Relaxed structures from a DFT study of H at the coincidence interface of Rh(111) with TiN(001)

They can include metastable forms and reference structures, such as a clean host or a free molecule. Learned potentials proposed many of the starting structures, and made any amorphous part.

A periodic cell (HN44Rh96Ti44), relaxed in r2SCAN with the first 38 atoms held:
185
Lattice="-2.6874 9.3093 0 -10.7495 0 0 0.4083 1.3822 21.9983" pbc="T T T"
N -6.881 10.196 18.382
Ti -6.222 1.343 18.542
N -8.317 1.757 18.542
N -1.761 2.547 18.546
Ti -3.831 2.932 18.534
N -5.904 3.469 18.491
Ti -7.936 3.831 18.547
N -10.029 4.297 18.529
N -3.457 5.067 18.523
Ti -5.543 5.539 18.524
N -7.606 6.022 18.494
N -11.761 6.814 18.474
N -5.158 7.612 18.507
Ti -7.256 8.15 18.543
N -9.307 8.539 18.509
Ti -4.852 9.744 18.547
Ti -10.439 2.173 18.62
Ti -1.404 4.754 18.635
Ti -9.648 6.369 18.592
Ti -3.11 7.27 18.577
Ti -11.348 8.917 18.623
N -2.752 9.334 18.558
Rh -2.211 2.111 20.636
Rh -3.568 4.478 20.612
Rh -7.611 6.613 20.608
Rh -4.902 6.829 20.635
Rh -8.946 8.991 20.632
Rh -7.676 2.021 20.659
Rh -6.253 4.283 20.658
Rh -3.489 9.085 20.696
Rh -4.891 2.052 20.825
Rh -9.053 4.38 20.77
Rh -6.227 9.084 20.819
Rh -2.175 6.724 20.885
Rh -10.283 2.064 21.022
Rh -0.878 4.394 21.004
Rh -10.323 6.718 20.964
Rh -11.631 9.037 21.001
Rh -6.687 4.533 0.896
Rh -8.044 6.856 0.939
Rh -8.045 2.216 0.955
Rh -5.343 2.229 0.954
Rh -2.685 2.232 1.016
Rh -9.362 4.554 1.041
Rh -4.014 4.583 0.954
Rh -5.338 6.901 0.97
Rh -9.4 9.184 0.952
Rh -6.687 9.218 0.982
Rh -10.695 2.224 1.148
Rh -1.3 4.545 1.148
Rh -10.695 6.894 1.115
Rh -2.655 6.869 1.099
Rh -12.036 9.218 1.137
Rh -4.015 9.2 1.05
Rh -5.36 3.772 3.127
Rh -6.698 6.09 3.142
Rh -6.687 1.448 3.17
Rh -4.026 1.446 3.16
Rh -1.329 1.442 3.22
Rh -8.014 3.775 3.185
Rh -2.687 3.771 3.208
Rh -9.349 6.103 3.237
Rh -4.031 6.099 3.189
Rh -8.039 8.422 3.173
Rh -5.372 8.425 3.177
Rh -2.656 8.424 3.237
Rh -9.341 1.455 3.268
Rh -10.69 3.778 3.268
Rh -12.046 6.101 3.261
Rh -10.69 8.434 3.263
Rh -2.687 0.663 5.347
Rh -10.709 0.674 5.388
Rh -5.375 0.666 5.394
Rh -6.706 2.991 5.413
Rh -4.036 2.994 5.354
Rh -1.313 2.993 5.366
Rh -8.035 5.32 5.439
Rh -5.377 5.321 5.355
Rh -2.66 5.317 5.362
Rh -6.721 7.649 5.371
Rh -4.008 7.64 5.355
Rh -12.044 7.661 5.426
Rh -8.012 0.674 5.462
Rh -9.355 3.005 5.452
Rh -10.698 5.337 5.455
Rh -9.367 7.652 5.479
Rh -10.729 2.222 7.544
Rh -2.668 2.217 7.489
Rh -1.323 4.534 7.528
Rh -4.015 4.556 7.491
Rh -5.365 6.887 7.496
Rh -2.662 6.858 7.519
Rh -6.715 9.207 7.538
Rh -4.023 9.198 7.48
Rh -5.364 2.212 7.569
Rh -6.7 4.532 7.601
Rh -12.066 9.217 7.58
Rh -8.004 2.228 7.718
Rh -9.356 4.559 7.707
Rh -10.712 6.889 7.666
Rh -8.036 6.863 7.68
Rh -9.36 9.194 7.749
Rh -3.967 1.449 9.697
Rh -1.317 1.432 9.727
Rh -2.669 3.747 9.702
Rh -5.294 3.768 9.729
Rh -1.379 5.998 9.742
Rh -4.03 6.085 9.69
Rh -5.347 8.411 9.678
Rh -2.753 8.457 9.684
Rh -9.44 1.435 9.775
Rh -10.793 3.726 9.751
Rh -6.637 6.068 9.777
Rh -10.734 8.476 9.945
Rh -7.945 8.373 10.023
Rh -6.641 1.424 10.071
Rh -8.049 3.752 10.093
Rh -9.42 6.092 10.078
H -12.206 7.555 10.409
Ti -1.733 2.629 12.008
Ti -3.433 5.088 11.952
Ti -5.1 7.575 12.027
Ti -4.135 0.836 12.072
Ti -8.377 1.737 12.119
Ti -5.873 3.423 12.101
Ti -10.077 4.271 12.09
Ti -7.607 5.974 12.116
Ti -2.733 9.431 12.066
N -6.273 1.328 12.189
N -7.974 3.853 12.209
N -9.684 6.375 12.199
Ti -11.793 6.833 12.245
N -7.254 8.085 12.165
Ti -9.347 8.527 12.172
N -10.426 2.179 12.327
N -3.806 3.003 12.309
N -1.384 4.707 12.339
N -5.51 5.521 12.298
N -3.083 7.219 12.334
N -11.393 8.93 12.252
N -4.782 9.775 12.287
N -6.87 10.196 14.244
Ti -6.266 1.33 14.295
N -8.343 1.742 14.284
Ti -10.426 2.173 14.336
N -1.741 2.581 14.314
Ti -3.8 3 14.285
N -5.895 3.427 14.27
Ti -7.98 3.853 14.309
N -10.054 4.281 14.293
Ti -1.384 4.702 14.323
N -3.449 5.114 14.327
Ti -5.522 5.537 14.296
N -7.606 5.969 14.264
Ti -9.675 6.37 14.315
N -11.761 6.813 14.307
Ti -3.105 7.241 14.317
N -5.165 7.658 14.272
Ti -7.234 8.085 14.286
N -9.32 8.508 14.268
Ti -11.408 8.939 14.334
N -2.721 9.355 14.301
Ti -4.779 9.77 14.287
N -6.267 1.325 16.416
Ti -8.345 1.734 16.419
Ti -1.741 2.58 16.448
N -3.818 3.003 16.438
Ti -5.897 3.448 16.389
N -7.974 3.86 16.433
Ti -10.048 4.273 16.445
N -5.527 5.544 16.438
Ti -7.613 6.003 16.393
N -9.679 6.4 16.442
Ti -11.758 6.819 16.425
Ti -5.159 7.636 16.406
N -7.24 8.089 16.416
Ti -9.318 8.527 16.383
Ti -2.722 9.357 16.444
N -4.795 9.766 16.441
Ti -6.869 10.186 16.361
N -10.416 2.159 16.485
N -1.374 4.686 16.485
Ti -3.444 5.103 16.452
N -3.089 7.23 16.47
N -11.397 8.942 16.468

A periodic cell (HN44Rh96Ti44), relaxed in r2SCAN with the first 38 atoms held:
185
Lattice="-2.6874 9.3093 0 -10.7495 0 0 0.4083 1.3822 21.9983" pbc="T T T"
N -6.881 10.196 18.382
Ti -6.222 1.343 18.542
N -8.317 1.757 18.542
N -1.761 2.547 18.546
Ti -3.831 2.932 18.534
N -5.904 3.469 18.491
Ti -7.936 3.831 18.547
N -10.029 4.297 18.529
N -3.457 5.067 18.523
Ti -5.543 5.539 18.524
N -7.606 6.022 18.494
N -11.761 6.814 18.474
N -5.158 7.612 18.507
Ti -7.256 8.15 18.543
N -9.307 8.539 18.509
Ti -4.852 9.744 18.547
Ti -10.439 2.173 18.62
Ti -1.404 4.754 18.635
Ti -9.648 6.369 18.592
Ti -3.11 7.27 18.577
Ti -11.348 8.917 18.623
N -2.752 9.334 18.558
Rh -2.211 2.111 20.636
Rh -3.568 4.478 20.612
Rh -7.611 6.613 20.608
Rh -4.902 6.829 20.635
Rh -8.946 8.991 20.632
Rh -7.676 2.021 20.659
Rh -6.253 4.283 20.658
Rh -3.489 9.085 20.696
Rh -4.891 2.052 20.825
Rh -9.053 4.38 20.77
Rh -6.227 9.084 20.819
Rh -2.175 6.724 20.885
Rh -10.283 2.064 21.022
Rh -0.878 4.394 21.004
Rh -10.323 6.718 20.964
Rh -11.631 9.037 21.001
Rh -6.683 4.542 0.898
Rh -8.041 6.866 0.941
Rh -8.042 2.226 0.955
Rh -5.338 2.238 0.954
Rh -2.681 2.24 1.021
Rh -9.359 4.563 1.041
Rh -4.012 4.591 0.956
Rh -5.334 6.911 0.971
Rh -9.396 9.194 0.955
Rh -6.683 9.227 0.984
Rh -1.297 4.553 1.148
Rh -10.691 6.902 1.114
Rh -2.652 6.879 1.1
Rh -12.032 9.227 1.137
Rh -4.012 9.209 1.053
Rh -10.692 2.235 1.151
Rh -5.355 3.787 3.13
Rh -6.694 6.105 3.144
Rh -6.682 1.462 3.173
Rh -4.024 1.459 3.165
Rh -1.325 1.457 3.226
Rh -8.009 3.789 3.186
Rh -2.683 3.786 3.209
Rh -9.345 6.118 3.239
Rh -4.027 6.114 3.19
Rh -8.036 8.436 3.178
Rh -5.368 8.44 3.182
Rh -2.65 8.438 3.239
Rh -9.335 1.469 3.268
Rh -10.685 3.793 3.27
Rh -12.042 6.117 3.262
Rh -10.685 8.448 3.265
Rh -10.701 0.696 5.389
Rh -5.366 0.683 5.402
Rh -2.677 0.681 5.354
Rh -6.697 3.011 5.417
Rh -4.029 3.012 5.355
Rh -1.306 3.017 5.373
Rh -8.03 5.341 5.443
Rh -5.373 5.341 5.359
Rh -2.654 5.338 5.361
Rh -12.036 7.681 5.43
Rh -6.717 7.669 5.377
Rh -4.005 7.662 5.356
Rh -8.001 0.694 5.463
Rh -9.346 3.026 5.454
Rh -10.691 5.357 5.452
Rh -9.364 7.672 5.49
Rh -10.719 2.25 7.546
Rh -2.661 2.241 7.491
Rh -4.006 4.575 7.487
Rh -1.315 4.571 7.532
Rh -5.359 6.913 7.504
Rh -2.659 6.884 7.517
Rh -6.705 9.229 7.549
Rh -4.006 9.218 7.489
Rh -5.355 2.235 7.577
Rh -6.694 4.558 7.608
Rh -12.043 9.24 7.581
Rh -7.995 2.25 7.715
Rh -9.351 4.585 7.708
Rh -10.714 6.919 7.699
Rh -8.035 6.889 7.682
Rh -9.358 9.213 7.776
Rh -3.958 1.476 9.709
Rh -1.31 1.46 9.716
Rh -10.799 3.766 9.747
Rh -5.289 3.793 9.737
Rh -2.66 3.786 9.697
Rh -4.033 6.103 9.676
Rh -5.327 8.443 9.698
Rh -2.692 8.478 9.665
Rh -9.44 1.459 9.772
Rh -12.146 6.091 9.764
Rh -6.642 6.097 9.783
Rh -7.948 8.401 10.004
Rh -10.817 8.479 10.039
Rh -6.64 1.44 10.072
Rh -8.048 3.782 10.085
Rh -9.44 6.13 10.082
H -3.049 7.2 11.249
Ti -1.74 2.62 11.988
Ti -3.455 5.009 11.959
Ti -5.221 7.573 12.023
Ti -2.757 9.484 12.031
Ti -4.14 0.852 12.08
Ti -8.368 1.745 12.11
Ti -5.89 3.413 12.107
Ti -10.075 4.241 12.102
Ti -7.619 5.939 12.128
Ti -11.701 6.796 12.109
N -6.276 1.323 12.191
N -7.977 3.841 12.209
N -9.68 6.359 12.204
N -7.255 8.079 12.175
Ti -9.319 8.533 12.168
N -11.385 8.903 12.174
N -10.432 2.173 12.325
N -3.811 2.99 12.318
N -1.384 4.686 12.339
N -5.522 5.507 12.3
N -3.092 7.215 12.334
N -4.793 9.774 12.291
N -6.873 10.191 14.249
Ti -6.275 1.323 14.3
N -8.346 1.73 14.276
Ti -10.427 2.158 14.343
N -1.743 2.574 14.321
Ti -3.802 2.991 14.303
N -5.899 3.42 14.274
Ti -7.982 3.844 14.322
N -10.055 4.271 14.295
Ti -1.386 4.708 14.312
N -3.45 5.107 14.318
Ti -5.518 5.534 14.299
N -7.611 5.96 14.27
Ti -9.687 6.37 14.323
N -11.757 6.807 14.281
Ti -3.09 7.232 14.325
N -5.167 7.65 14.273
Ti -7.24 8.079 14.3
N -9.322 8.504 14.264
Ti -11.414 8.916 14.306
N -2.72 9.348 14.284
Ti -4.777 9.755 14.286
N -6.269 1.322 16.417
Ti -8.348 1.73 16.414
Ti -1.739 2.576 16.447
N -3.818 3 16.441
Ti -5.901 3.444 16.39
N -7.976 3.856 16.436
Ti -10.053 4.271 16.442
Ti -3.442 5.098 16.448
N -5.527 5.54 16.438
Ti -7.615 5.997 16.393
N -9.683 6.397 16.442
Ti -11.757 6.815 16.432
Ti -5.163 7.634 16.404
N -7.241 8.086 16.421
Ti -9.321 8.524 16.379
N -11.398 8.935 16.449
Ti -2.722 9.351 16.437
N -4.794 9.762 16.441
Ti -6.868 10.183 16.362
N -10.418 2.154 16.486
N -1.375 4.686 16.482
N -3.087 7.226 16.455

A periodic cell (HN44Rh96Ti44), relaxed in r2SCAN with the first 38 atoms held:
185
Lattice="-2.6874 9.3093 0 -10.7495 0 0 0.4083 1.3822 21.9983" pbc="T T T"
N -6.881 10.196 18.382
Ti -6.222 1.343 18.542
N -8.317 1.757 18.542
N -1.761 2.547 18.546
Ti -3.831 2.932 18.534
N -5.904 3.469 18.491
Ti -7.936 3.831 18.547
N -10.029 4.297 18.529
N -3.457 5.067 18.523
Ti -5.543 5.539 18.524
N -7.606 6.022 18.494
N -11.761 6.814 18.474
N -5.158 7.612 18.507
Ti -7.256 8.15 18.543
N -9.307 8.539 18.509
Ti -4.852 9.744 18.547
Ti -10.439 2.173 18.62
Ti -1.404 4.754 18.635
Ti -9.648 6.369 18.592
Ti -3.11 7.27 18.577
Ti -11.348 8.917 18.623
N -2.752 9.334 18.558
Rh -2.211 2.111 20.636
Rh -3.568 4.478 20.612
Rh -7.611 6.613 20.608
Rh -4.902 6.829 20.635
Rh -8.946 8.991 20.632
Rh -7.676 2.021 20.659
Rh -6.253 4.283 20.658
Rh -3.489 9.085 20.696
Rh -4.891 2.052 20.825
Rh -9.053 4.38 20.77
Rh -6.227 9.084 20.819
Rh -2.175 6.724 20.885
Rh -10.283 2.064 21.022
Rh -0.878 4.394 21.004
Rh -10.323 6.718 20.964
Rh -11.631 9.037 21.001
Rh -6.689 4.53 0.897
Rh -8.047 6.854 0.939
Rh -8.049 2.214 0.957
Rh -5.344 2.226 0.958
Rh -2.684 2.23 1.021
Rh -9.366 4.551 1.043
Rh -4.016 4.58 0.957
Rh -5.34 6.9 0.973
Rh -9.403 9.183 0.953
Rh -6.689 9.216 0.987
Rh -10.699 6.893 1.118
Rh -2.657 6.869 1.1
Rh -12.039 9.217 1.142
Rh -4.017 9.199 1.052
Rh -10.699 2.223 1.154
Rh -1.302 4.544 1.15
Rh -5.363 3.77 3.131
Rh -6.701 6.088 3.142
Rh -6.692 1.446 3.172
Rh -4.03 1.442 3.168
Rh -1.332 1.44 3.23
Rh -8.018 3.772 3.186
Rh -2.691 3.771 3.213
Rh -9.353 6.1 3.237
Rh -4.034 6.098 3.191
Rh -8.043 8.42 3.175
Rh -5.373 8.423 3.183
Rh -2.66 8.423 3.242
Rh -9.345 1.452 3.276
Rh -10.694 3.776 3.274
Rh -12.051 6.101 3.264
Rh -10.696 8.433 3.269
Rh -10.716 0.671 5.4
Rh -5.377 0.663 5.398
Rh -2.681 0.658 5.36
Rh -6.711 2.986 5.415
Rh -4.037 2.991 5.359
Rh -1.317 2.993 5.378
Rh -8.042 5.316 5.438
Rh -5.381 5.318 5.356
Rh -2.663 5.317 5.366
Rh -6.725 7.649 5.375
Rh -4.012 7.639 5.361
Rh -12.049 7.662 5.439
Rh -8.024 0.668 5.481
Rh -9.361 3 5.46
Rh -10.703 5.333 5.457
Rh -9.374 7.649 5.473
Rh -2.673 2.214 7.499
Rh -1.328 4.536 7.537
Rh -4.019 4.553 7.491
Rh -5.37 6.882 7.499
Rh -2.671 6.857 7.526
Rh -6.713 9.206 7.543
Rh -4.014 9.184 7.513
Rh -10.736 2.219 7.561
Rh -5.367 2.214 7.571
Rh -6.707 4.53 7.599
Rh -12.085 9.208 7.622
Rh -8.014 2.227 7.733
Rh -9.362 4.548 7.711
Rh -10.74 6.876 7.681
Rh -8.028 6.851 7.665
Rh -9.369 9.218 7.739
H -9.486 7.782 8.953
Rh -3.979 1.446 9.697
Rh -1.331 1.425 9.739
Rh -5.305 3.764 9.729
Rh -2.675 3.752 9.71
Rh -4.036 6.079 9.688
Rh -5.35 8.407 9.682
Rh -9.466 1.432 9.793
Rh -10.815 3.737 9.755
Rh -6.64 6.055 9.782
Rh -1.421 6.05 9.771
Rh -2.725 8.397 9.763
Rh -6.653 1.429 10.087
Rh -8.07 3.753 10.092
Rh -9.457 6.08 10.115
Rh -7.934 8.371 10.052
Rh -10.846 8.465 10.08
Ti -1.734 2.633 12.005
Ti -3.434 5.083 11.966
Ti -5.108 7.577 12.014
Ti -4.129 0.845 12.085
Ti -8.371 1.757 12.121
Ti -5.871 3.421 12.104
Ti -10.077 4.262 12.114
Ti -7.601 5.967 12.121
Ti -11.804 6.839 12.097
Ti -2.746 9.447 12.079
N -6.27 1.329 12.194
N -7.97 3.854 12.211
N -9.677 6.37 12.215
N -7.249 8.083 12.169
Ti -9.33 8.534 12.198
N -11.38 8.918 12.185
N -10.424 2.185 12.322
N -3.805 2.999 12.31
N -1.381 4.704 12.338
N -5.509 5.523 12.297
N -3.082 7.228 12.305
N -4.785 9.78 12.286
N -6.868 10.197 14.247
Ti -6.267 1.331 14.297
N -8.342 1.739 14.279
Ti -10.426 2.171 14.337
N -1.739 2.583 14.315
Ti -3.796 3.002 14.289
N -5.893 3.429 14.271
Ti -7.977 3.856 14.317
N -10.054 4.281 14.294
Ti -1.383 4.718 14.312
N -3.447 5.117 14.316
Ti -5.516 5.542 14.296
N -7.606 5.969 14.268
Ti -9.69 6.377 14.306
N -11.762 6.819 14.281
Ti -3.091 7.243 14.298
N -5.159 7.657 14.269
Ti -7.229 8.081 14.291
N -9.319 8.51 14.27
Ti -11.409 8.925 14.32
N -2.717 9.356 14.288
Ti -4.778 9.767 14.291
N -6.267 1.326 16.417
Ti -8.345 1.736 16.414
Ti -1.739 2.581 16.446
N -3.816 3.004 16.437
Ti -5.898 3.449 16.389
N -7.974 3.861 16.435
Ti -10.049 4.276 16.441
Ti -3.442 5.106 16.448
N -5.526 5.544 16.437
Ti -7.611 6.001 16.394
N -9.682 6.401 16.437
Ti -11.76 6.818 16.437
Ti -5.157 7.636 16.406
N -7.238 8.089 16.416
Ti -9.32 8.527 16.378
Ti -2.721 9.354 16.434
N -4.793 9.767 16.441
Ti -6.866 10.188 16.361
N -10.416 2.159 16.484
N -1.374 4.691 16.481
N -3.085 7.23 16.46
N -11.396 8.938 16.452

A periodic cell (HN44Rh96Ti44), relaxed in r2SCAN with the first 38 atoms held:
185
Lattice="-2.6874 9.3093 0 -10.7495 0 0 0.4083 1.3822 21.9983" pbc="T T T"
N -6.881 10.196 18.382
Ti -6.222 1.343 18.542
N -8.317 1.757 18.542
N -1.761 2.547 18.546
Ti -3.831 2.932 18.534
N -5.904 3.469 18.491
Ti -7.936 3.831 18.547
N -10.029 4.297 18.529
N -3.457 5.067 18.523
Ti -5.543 5.539 18.524
N -7.606 6.022 18.494
N -11.761 6.814 18.474
N -5.158 7.612 18.507
Ti -7.256 8.15 18.543
N -9.307 8.539 18.509
Ti -4.852 9.744 18.547
Ti -10.439 2.173 18.62
Ti -1.404 4.754 18.635
Ti -9.648 6.369 18.592
Ti -3.11 7.27 18.577
Ti -11.348 8.917 18.623
N -2.752 9.334 18.558
Rh -2.211 2.111 20.636
Rh -3.568 4.478 20.612
Rh -7.611 6.613 20.608
Rh -4.902 6.829 20.635
Rh -8.946 8.991 20.632
Rh -7.676 2.021 20.659
Rh -6.253 4.283 20.658
Rh -3.489 9.085 20.696
Rh -4.891 2.052 20.825
Rh -9.053 4.38 20.77
Rh -6.227 9.084 20.819
Rh -2.175 6.724 20.885
Rh -10.283 2.064 21.022
Rh -0.878 4.394 21.004
Rh -10.323 6.718 20.964
Rh -11.631 9.037 21.001
Rh -6.682 4.533 0.895
Rh -8.041 6.858 0.938
Rh -8.042 2.217 0.955
Rh -5.337 2.229 0.956
Rh -2.679 2.232 1.023
Rh -9.359 4.555 1.04
Rh -4.01 4.583 0.956
Rh -5.333 6.904 0.97
Rh -9.396 9.185 0.952
Rh -6.682 9.219 0.984
Rh -1.296 4.546 1.148
Rh -10.693 6.897 1.114
Rh -2.649 6.873 1.098
Rh -12.032 9.221 1.139
Rh -4.009 9.202 1.054
Rh -10.692 2.227 1.153
Rh -5.352 3.774 3.127
Rh -6.691 6.094 3.138
Rh -6.682 1.448 3.169
Rh -4.02 1.446 3.167
Rh -1.322 1.444 3.23
Rh -8.008 3.777 3.181
Rh -2.68 3.774 3.212
Rh -9.345 6.107 3.233
Rh -4.022 6.104 3.184
Rh -8.034 8.425 3.175
Rh -5.364 8.428 3.182
Rh -2.647 8.427 3.241
Rh -9.336 1.456 3.274
Rh -10.684 3.78 3.271
Rh -12.04 6.105 3.261
Rh -10.683 8.437 3.269
Rh -5.359 5.33 5.34
Rh -10.7 0.676 5.4
Rh -5.366 0.666 5.396
Rh -2.67 0.663 5.361
Rh -6.696 2.986 5.399
Rh -4.024 2.995 5.359
Rh -1.302 2.999 5.377
Rh -8.034 5.33 5.423
Rh -2.646 5.324 5.361
Rh -3.996 7.647 5.356
Rh -12.033 7.667 5.436
Rh -6.713 7.654 5.373
Rh -8.008 0.673 5.478
Rh -9.346 3.009 5.46
Rh -10.69 5.343 5.452
Rh -9.363 7.657 5.491
Rh -2.658 2.219 7.495
Rh -6.675 4.546 7.516
Rh -1.309 4.545 7.53
Rh -3.999 4.562 7.486
Rh -5.35 6.894 7.495
Rh -2.652 6.862 7.52
Rh -6.708 9.208 7.54
Rh -3.998 9.19 7.508
Rh -10.718 2.225 7.556
Rh -5.356 2.21 7.569
Rh -12.061 9.206 7.613
Rh -8.001 2.223 7.721
Rh -9.354 4.567 7.707
Rh -10.708 6.898 7.704
Rh -8.035 6.874 7.677
Rh -9.358 9.196 7.781
H -6.813 4.423 9.278
Rh -3.959 1.442 9.7
Rh -1.313 1.429 9.731
Rh -10.81 3.743 9.746
Rh -2.649 3.76 9.699
Rh -4.018 6.086 9.683
Rh -5.336 8.419 9.681
Rh -9.458 1.412 9.778
Rh -5.23 3.734 9.781
Rh -6.637 6.127 9.815
Rh -1.395 6.059 9.76
Rh -2.707 8.398 9.759
Rh -7.953 8.389 10.018
Rh -10.822 8.453 10.033
Rh -6.65 1.412 10.082
Rh -9.45 6.117 10.101
Rh -8.15 3.713 10.152
Ti -1.742 2.628 11.995
Ti -3.442 5.079 11.962
Ti -5.118 7.576 12.017
Ti -4.136 0.84 12.082
Ti -8.381 1.747 12.128
Ti -5.876 3.42 12.118
Ti -10.09 4.269 12.123
Ti -7.61 5.97 12.139
Ti -11.812 6.849 12.091
Ti -2.753 9.447 12.07
N -6.276 1.329 12.196
N -7.976 3.856 12.243
N -9.683 6.372 12.208
N -7.256 8.087 12.178
Ti -9.337 8.53 12.169
N -11.388 8.92 12.181
N -10.435 2.186 12.334
N -3.807 2.996 12.322
N -1.389 4.702 12.337
N -5.518 5.522 12.299
N -3.089 7.227 12.303
N -4.792 9.778 12.289
N -6.873 10.196 14.249
Ti -6.272 1.326 14.298
N -8.347 1.737 14.283
Ti -10.433 2.171 14.339
N -1.744 2.583 14.321
Ti -3.799 2.999 14.292
N -5.897 3.427 14.277
Ti -7.987 3.853 14.319
N -10.061 4.282 14.298
Ti -1.39 4.72 14.312
N -3.452 5.117 14.318
Ti -5.518 5.542 14.301
N -7.612 5.971 14.272
Ti -9.697 6.383 14.307
N -11.767 6.82 14.279
Ti -3.095 7.242 14.296
N -5.164 7.657 14.271
Ti -7.238 8.085 14.292
N -9.325 8.51 14.265
Ti -11.411 8.923 14.319
N -2.722 9.354 14.29
Ti -4.783 9.766 14.291
N -6.269 1.325 16.418
Ti -8.348 1.732 16.416
Ti -1.741 2.581 16.45
N -3.819 3.003 16.44
Ti -5.9 3.449 16.391
N -7.977 3.86 16.437
Ti -10.054 4.277 16.443
Ti -3.444 5.106 16.45
N -5.528 5.544 16.438
Ti -7.614 6.004 16.394
N -9.685 6.402 16.437
Ti -11.763 6.82 16.436
Ti -5.16 7.636 16.406
N -7.241 8.089 16.418
Ti -9.322 8.527 16.381
Ti -2.723 9.354 16.436
N -4.796 9.766 16.442
Ti -6.869 10.186 16.362
N -10.419 2.159 16.486
N -1.376 4.691 16.482
N -3.087 7.23 16.459
N -11.398 8.938 16.454
